Relaxed structures from a DFT study of these cases:
- Nb (Im-3m)
- pseudomorphic Nb on bare θ-TaN(0001), ending in Ta

They can include metastable forms and reference structures, such as a clean host or a free molecule. Learned potentials proposed many of the starting structures, and made any amorphous part.

Whole layers (N3NbTa4, net moment 0.4 μB), relaxed in r2SCAN+rVV10 with the first 3 atoms held:
8
Lattice="2.5375 -1.465 0 0 2.93 0 0 0 30.6" pbc="T T F"
Ta 0 0 2
N 0.846 1.465 3.44
Ta 0 0 4.88
N 0.846 1.465 6.321
Ta 0 0 7.767
N 0.846 1.465 9.185
Ta 0 0 10.645
Nb 0.846 1.465 13.167

Whole layers (N3NbTa4, net moment 0.8 μB), relaxed in r2SCAN+rVV10 with the first 3 atoms held:
8
Lattice="2.5375 -1.465 0 0 2.93 0 0 0 30.6" pbc="T T F"
Ta 0 0 2
N 0.846 1.465 3.44
Ta 0 0 4.88
N 0.846 1.465 6.324
Ta 2.537 -1.465 7.768
N 0.847 1.465 9.191
Ta 0.03 0 10.647
Nb 1.414 0 13.126

Whole layers (N3NbTa4, net moment 1.4 μB), relaxed in r2SCAN+rVV10 with the first 3 atoms held:
8
Lattice="2.5375 -1.465 0 0 2.93 0 0 0 30.6" pbc="T T F"
Ta 0 0 2
N 0.846 1.465 3.44
Ta 0 0 4.88
N 0.846 1.465 6.328
Ta 0 0 7.767
N 0.846 1.465 9.192
Ta 0 0 10.653
Nb 0 0 13.385

Whole layers (N3NbTa4, net moment 0.3 μB), relaxed in r2SCAN+rVV10 with the first 3 atoms held:
8
Lattice="2.5375 -1.465 0 0 2.93 0 0 0 30.6" pbc="T T F"
Ta 0 0 2
N 0.846 1.465 3.44
Ta 0 0 4.88
N 0.846 1.465 6.323
Ta 2.536 -1.462 7.766
N 0.844 1.468 9.185
Ta 0.007 2.918 10.655
Nb 1.266 0.737 13.045

Whole layers (N3NbTa4), relaxed in PBEsol with the first 3 atoms held:
8
Lattice="2.5375 -1.465 0 0 2.93 0 0 0 30.6" pbc="T T F"
Ta 0 0 2
N 0.846 1.465 3.44
Ta 0 0 4.88
N 0.846 1.465 6.317
Ta 2.536 -1.462 7.755
N 0.844 1.468 9.167
Ta 0.008 2.916 10.63
Nb 1.264 0.741 13.005

Whole layers (N3NbTa4), relaxed in rev-vdW-DF2 with the first 3 atoms held:
8
Lattice="2.5375 -1.465 0 0 2.93 0 0 0 30.6" pbc="T T F"
Ta 0 0 2
N 0.846 1.465 3.44
Ta 0 0 4.88
N 0.846 1.465 6.329
Ta 2.536 -1.463 7.78
N 0.844 1.467 9.205
Ta 0.008 2.917 10.681
Nb 1.26 0.748 13.081

Whole layers (N3NbTa4), relaxed in RPBE with the first 3 atoms held:
8
Lattice="2.5375 -1.465 0 0 2.93 0 0 0 30.6" pbc="T T F"
Ta 0 0 2
N 0.846 1.465 3.44
Ta 0 0 4.88
N 0.846 1.466 6.345
Ta 2.536 -1.462 7.811
N 0.844 1.468 9.253
Ta 0.006 2.92 10.743
Nb 1.251 0.762 13.181

Whole layers (N3Nb2Ta4, net moment 0.3 μB), relaxed in r2SCAN+rVV10 with the first 3 atoms held:
9
Lattice="2.5375 -1.465 0 0 2.93 0 0 0 30.6" pbc="T T F"
Ta 0 0 2
N 0.846 1.465 3.44
Ta 0 0 4.88
N 0.846 1.465 6.322
Ta 2.536 -1.463 7.767
N 0.844 1.463 9.185
Ta 0.003 2.907 10.651
Nb 1.282 0.65 13.117
Nb 2.526 -0.065 15.516

Whole layers (N3Nb2Ta4, net moment 0.3 μB), relaxed in r2SCAN+rVV10 with the first 3 atoms held:
9
Lattice="2.5375 -1.465 0 0 2.93 0 0 0 30.6" pbc="T T F"
Ta 0 0 2
N 0.846 1.465 3.44
Ta 0 0 4.88
N 0.846 1.465 6.321
Ta 0.001 0 7.767
N 0.845 1.465 9.181
Ta 2.531 1.465 10.651
Nb 1.309 1.465 13.146
Nb 0.216 1.465 15.564

Whole layers (N3Nb2Ta4), relaxed in r2SCAN+rVV10 with the first 3 atoms held:
9
Lattice="2.5375 -1.465 0 0 2.93 0 0 0 30.6" pbc="T T F"
Ta 0 0 2
N 0.846 1.465 3.44
Ta 0 0 4.88
N 0.846 1.465 6.321
Ta 0.003 0 7.767
N 0.848 1.465 9.185
Ta 2.52 1.465 10.653
Nb 0.029 1.465 13.112
Nb 1.259 1.465 15.589

Whole layers (N3Nb2Ta4, net moment 0.3 μB), relaxed in r2SCAN+rVV10 with the first 3 atoms held:
9
Lattice="2.5375 -1.465 0 0 2.93 0 0 0 30.6" pbc="T T F"
Ta 0 0 2
N 0.846 1.465 3.44
Ta 0 0 4.88
N 0.846 1.465 6.322
Ta 2.537 1.463 7.767
N 0.844 1.462 9.182
Ta 0.002 0.004 10.652
Nb 1.277 -0.712 13.089
Nb 0.001 0.009 15.426

Whole layers (N3Nb2Ta4, net moment 0.3 μB), relaxed in r2SCAN+rVV10 with the first 3 atoms held:
9
Lattice="2.5375 -1.465 0 0 2.93 0 0 0 30.6" pbc="T T F"
Ta 0 0 2
N 0.846 1.465 3.44
Ta 0 0 4.88
N 0.846 1.465 6.322
Ta 2.536 1.463 7.767
N 0.844 1.467 9.185
Ta 0.003 0.024 10.651
Nb 1.28 -0.646 13.117
Nb 2.522 0.068 15.514

Whole layers (N3Nb2Ta4, net moment 0.3 μB), relaxed in r2SCAN+rVV10 with the first 3 atoms held:
9
Lattice="2.5375 -1.465 0 0 2.93 0 0 0 30.6" pbc="T T F"
Ta 0 0 2
N 0.846 1.465 3.44
Ta 0 0 4.88
N 0.846 1.465 6.322
Ta 0.002 0 7.767
N 0.849 1.465 9.182
Ta 2.533 1.465 10.652
Nb 2.518 0 13.089
Nb 2.531 1.465 15.425

Whole layers (N3Nb2Ta4, net moment 0.8 μB), relaxed in r2SCAN+rVV10 with the first 3 atoms held:
9
Lattice="2.5375 -1.465 0 0 2.93 0 0 0 30.6" pbc="T T F"
Ta 0 0 2
N 0.846 1.465 3.44
Ta 0 0 4.88
N 0.846 1.465 6.325
Ta 0 0 7.768
N 0.846 1.465 9.189
Ta 0 0 10.649
Nb 0 0 13.412
Nb 0.846 1.465 15.923

Whole layers (N3Nb2Ta4, net moment 0.4 μB), relaxed in r2SCAN+rVV10 with the first 3 atoms held:
9
Lattice="2.5375 -1.465 0 0 2.93 0 0 0 30.6" pbc="T T F"
Ta 0 0 2
N 0.846 1.465 3.44
Ta 0 0 4.88
N 0.846 1.465 6.325
Ta 0 0 7.767
N 0.846 1.465 9.189
Ta 0.025 0 10.646
Nb 1.241 0 13.115
Nb 2.33 0 15.535

Whole layers (N3Nb2Ta4, net moment 0.3 μB), relaxed in r2SCAN+rVV10 with the first 3 atoms held:
9
Lattice="2.5375 -1.465 0 0 2.93 0 0 0 30.6" pbc="T T F"
Ta 0 0 2
N 0.846 1.465 3.44
Ta 0 0 4.88
N 0.846 1.465 6.321
Ta 2.536 -1.463 7.767
N 0.844 1.469 9.182
Ta 0.001 2.928 10.652
Nb 1.278 0.716 13.089
Nb 0.003 2.926 15.424

Whole layers (N3Nb2Ta4), relaxed in PBEsol with the first 3 atoms held:
9
Lattice="2.5375 -1.465 0 0 2.93 0 0 0 30.6" pbc="T T F"
Ta 0 0 2
N 0.846 1.465 3.44
Ta 0 0 4.88
N 0.846 1.465 6.315
Ta 2.536 -1.463 7.755
N 0.844 1.468 9.164
Ta 0.002 2.926 10.627
Nb 1.273 0.724 13.045
Nb 2.535 -1.46 15.32

Whole layers (N3Nb2Ta4), relaxed in rev-vdW-DF2 with the first 3 atoms held:
9
Lattice="2.5375 -1.465 0 0 2.93 0 0 0 30.6" pbc="T T F"
Ta 0 0 2
N 0.846 1.465 3.44
Ta 0 0 4.88
N 0.846 1.465 6.327
Ta 2.537 -1.464 7.779
N 0.844 1.468 9.2
Ta 0.002 2.926 10.678
Nb 1.269 0.731 13.121
Nb 2.532 -1.454 15.444

Whole layers (N3Nb2Ta4), relaxed in RPBE with the first 3 atoms held:
9
Lattice="2.5375 -1.465 0 0 2.93 0 0 0 30.6" pbc="T T F"
Ta 0 0 2
N 0.846 1.465 3.44
Ta 0 0 4.88
N 0.846 1.465 6.344
Ta 2.536 -1.464 7.811
N 0.844 1.468 9.249
Ta 0.001 2.927 10.741
Nb 1.261 0.743 13.228
Nb 2.521 -1.44 15.611

Whole layers (N3Nb3Ta4, net moment 0.3 μB), relaxed in r2SCAN+rVV10 with the first 3 atoms held:
10
Lattice="2.5375 -1.465 0 0 2.93 0 0 0 30.6" pbc="T T F"
Ta 0 0 2
N 0.846 1.465 3.44
Ta 0 0 4.88
N 0.846 1.465 6.322
Ta 2.536 -1.463 7.767
N 0.844 1.467 9.183
Ta 0.003 2.924 10.652
Nb 1.285 0.706 13.09
Nb 0.011 2.906 15.549
Nb 1.285 2.178 17.924

Whole layers (N3Nb3Ta4, net moment 0.3 μB), relaxed in r2SCAN+rVV10 with the first 3 atoms held:
10
Lattice="2.5375 -1.465 0 0 2.93 0 0 0 30.6" pbc="T T F"
Ta 0 0 2
N 0.846 1.465 3.44
Ta 0 0 4.88
N 0.846 1.465 6.321
Ta 2.537 -1.464 7.767
N 0.845 1.464 9.184
Ta 0.008 2.911 10.651
Nb 1.267 0.655 13.112
Nb 2.446 -0.005 15.605
Nb 1.157 2.167 17.984

Whole layers (N3Nb3Ta4, net moment 0.3 μB), relaxed in r2SCAN+rVV10 with the first 3 atoms held:
10
Lattice="2.5375 -1.465 0 0 2.93 0 0 0 30.6" pbc="T T F"
Ta 0 0 2
N 0.846 1.465 3.44
Ta 0 0 4.88
N 0.846 1.465 6.322
Ta 2.536 -1.463 7.767
N 0.845 1.463 9.185
Ta 0.003 2.905 10.651
Nb 1.296 0.636 13.111
Nb 0.027 1.376 15.566
Nb 1.309 0.632 17.878

Whole layers (N3Nb3Ta4, net moment 0.3 μB), relaxed in r2SCAN+rVV10 with the first 3 atoms held:
10
Lattice="2.5375 -1.465 0 0 2.93 0 0 0 30.6" pbc="T T F"
Ta 0 0 2
N 0.846 1.465 3.44
Ta 0 0 4.88
N 0.846 1.465 6.321
Ta 0.001 0 7.767
N 0.845 1.466 9.184
Ta 2.517 1.467 10.651
Nb 2.469 0.04 13.112
Nb 1.308 -0.648 15.605
Nb 1.296 0.848 17.985

Whole layers (N3Nb3Ta4, net moment 0.3 μB), relaxed in r2SCAN+rVV10 with the first 3 atoms held:
10
Lattice="2.5375 -1.465 0 0 2.93 0 0 0 30.6" pbc="T T F"
Ta 0 0 2
N 0.846 1.465 3.44
Ta 0 0 4.88
N 0.846 1.465 6.321
Ta 2.536 1.464 7.767
N 0.844 1.466 9.184
Ta 0.007 0.019 10.651
Nb 1.266 -0.656 13.111
Nb 2.442 0.003 15.605
Nb 1.152 0.762 17.983

Whole layers (N3Nb3Ta4, net moment 0.3 μB), relaxed in r2SCAN+rVV10 with the first 3 atoms held:
10
Lattice="2.5375 -1.465 0 0 2.93 0 0 0 30.6" pbc="T T F"
Ta 0 0 2
N 0.846 1.465 3.44
Ta 0 0 4.88
N 0.846 1.465 6.323
Ta 2.537 -1.465 7.767
N 0.845 1.465 9.188
Ta 0.026 0 10.645
Nb 1.238 0 13.12
Nb 2.342 0 15.592
Nb 2.366 1.465 17.951

Whole layers (N3Nb3Ta4, net moment 0.3 μB), relaxed in r2SCAN+rVV10 with the first 3 atoms held:
10
Lattice="2.5375 -1.465 0 0 2.93 0 0 0 30.6" pbc="T T F"
Ta 0 0 2
N 0.846 1.465 3.44
Ta 0 0 4.88
N 0.846 1.465 6.321
Ta 2.537 1.465 7.767
N 0.847 1.465 9.181
Ta 2.532 1.465 10.649
Nb 1.143 1.465 13.155
Nb 0.088 1.465 15.609
Nb 1.527 0 18.007

Whole layers (N3Nb3Ta4, net moment 0.3 μB), relaxed in r2SCAN+rVV10 with the first 3 atoms held:
10
Lattice="2.5375 -1.465 0 0 2.93 0 0 0 30.6" pbc="T T F"
Ta 0 0 2
N 0.846 1.465 3.44
Ta 0 0 4.88
N 0.846 1.466 6.322
Ta 2.537 -1.465 7.767
N 0.846 1.469 9.184
Ta 0.009 0.024 10.65
Nb 1.281 -0.632 13.113
Nb 2.463 0.049 15.613
Nb 2.476 -1.421 17.986

Whole layers (N3Nb3Ta4, net moment 0.3 μB), relaxed in r2SCAN+rVV10 with the first 3 atoms held:
10
Lattice="2.5375 -1.465 0 0 2.93 0 0 0 30.6" pbc="T T F"
Ta 0 0 2
N 0.846 1.465 3.44
Ta 0 0 4.88
N 0.846 1.465 6.321
Ta 2.536 -1.463 7.767
N 0.844 1.468 9.183
Ta 0.002 2.926 10.652
Nb 1.284 0.707 13.098
Nb 0.011 2.911 15.502
Nb 1.282 0.71 17.824

Whole layers (N3Nb3Ta4, net moment 0.3 μB), relaxed in r2SCAN+rVV10 with the first 3 atoms held:
10
Lattice="2.5375 -1.465 0 0 2.93 0 0 0 30.6" pbc="T T F"
Ta 0 0 2
N 0.846 1.465 3.44
Ta 0 0 4.88
N 0.845 1.465 6.327
Ta 2.537 -1.465 7.767
N 0.847 1.465 9.195
Ta 0.017 0 10.645
Nb 1.496 0 13.153
Nb 1.454 1.465 15.615
Nb 0.259 1.465 18.07

Whole layers (N3Nb3Ta4, net moment 0.3 μB), relaxed in r2SCAN+rVV10 with the first 3 atoms held:
10
Lattice="2.5375 -1.465 0 0 2.93 0 0 0 30.6" pbc="T T F"
Ta 0 0 2
N 0.846 1.465 3.44
Ta 0 0 4.88
N 0.846 1.465 6.32
Ta 2.537 -1.465 7.768
N 0.844 1.465 9.182
Ta 2.523 1.465 10.649
Nb 1.274 1.465 13.154
Nb 0.175 1.465 15.632
Nb 0.145 0 17.992

Whole layers (N3Nb3Ta4, net moment 0.3 μB), relaxed in r2SCAN+rVV10 with the first 3 atoms held:
10
Lattice="2.5375 -1.465 0 0 2.93 0 0 0 30.6" pbc="T T F"
Ta 0 0 2
N 0.846 1.465 3.44
Ta 0 0 4.88
N 0.846 1.465 6.322
Ta 0.002 0 7.767
N 0.844 1.467 9.185
Ta 2.514 1.475 10.651
Nb 2.44 0.025 13.111
Nb 1.178 2.223 15.566
Nb 2.43 0.019 17.878

Whole layers (N3Nb3Ta4), relaxed in PBEsol with the first 3 atoms held:
10
Lattice="2.5375 -1.465 0 0 2.93 0 0 0 30.6" pbc="T T F"
Ta 0 0 2
N 0.846 1.465 3.44
Ta 0 0 4.88
N 0.846 1.465 6.315
Ta 2.536 -1.463 7.756
N 0.844 1.468 9.165
Ta 0.003 2.925 10.627
Nb 1.28 0.713 13.057
Nb 0.007 2.919 15.415
Nb 1.278 0.716 17.688

Whole layers (N3Nb3Ta4), relaxed in rev-vdW-DF2 with the first 3 atoms held:
10
Lattice="2.5375 -1.465 0 0 2.93 0 0 0 30.6" pbc="T T F"
Ta 0 0 2
N 0.846 1.465 3.44
Ta 0 0 4.88
N 0.846 1.465 6.327
Ta 2.537 -1.464 7.78
N 0.844 1.467 9.202
Ta 0.003 2.925 10.678
Nb 1.278 0.716 13.131
Nb 0.004 2.923 15.527
Nb 1.275 0.722 17.842

Whole layers (N3Nb3Ta4), relaxed in RPBE with the first 3 atoms held:
10
Lattice="2.5375 -1.465 0 0 2.93 0 0 0 30.6" pbc="T T F"
Ta 0 0 2
N 0.846 1.465 3.44
Ta 0 0 4.88
N 0.846 1.465 6.343
Ta 2.537 -1.464 7.811
N 0.844 1.468 9.25
Ta 0.002 2.926 10.741
Nb 1.272 0.726 13.237
Nb 2.534 -1.46 15.701
Nb 1.267 0.735 18.073
